Relaxed surfaces of W3TeSe5 (Cmc21)

Miller indices refer to the conventional cell with roughly a = 10.0 Å, b = 5.8 Å, c = 13.4 Å. A slab's termination, or an adsorbate's site, needn't be the most stable one. Unless it was free, the lattice is the bulk crystal's, which may come from another functional.

A (001) slab (10 Se, 2 Te and 6 W atoms), relaxed in r2SCAN+rVV10 with the first 6 atoms held:
18
Lattice="5.7787 0 0 2.8886 5.005 0 0 0 24.9985" pbc="T T F"
Se 0.975 1.659 10.912
Se 3.854 3.333 10.857
Se 6.743 4.99 10.912
Te 4.808 1.681 14.087
Se 1.919 0.007 14.303
Se 7.702 3.346 14.303
Te 3.859 3.325 7.36
Se 0.966 1.659 7.589
Se 6.748 4.998 7.589
W 1.946 0.016 9.24
W 4.835 1.634 9.248
W 7.681 3.327 9.24
W 0.99 1.677 15.962
W 3.83 3.374 15.965
W 6.72 4.986 15.962
Se 1.921 0.01 17.63
Se 4.81 1.677 17.574
Se 7.698 3.346 17.63
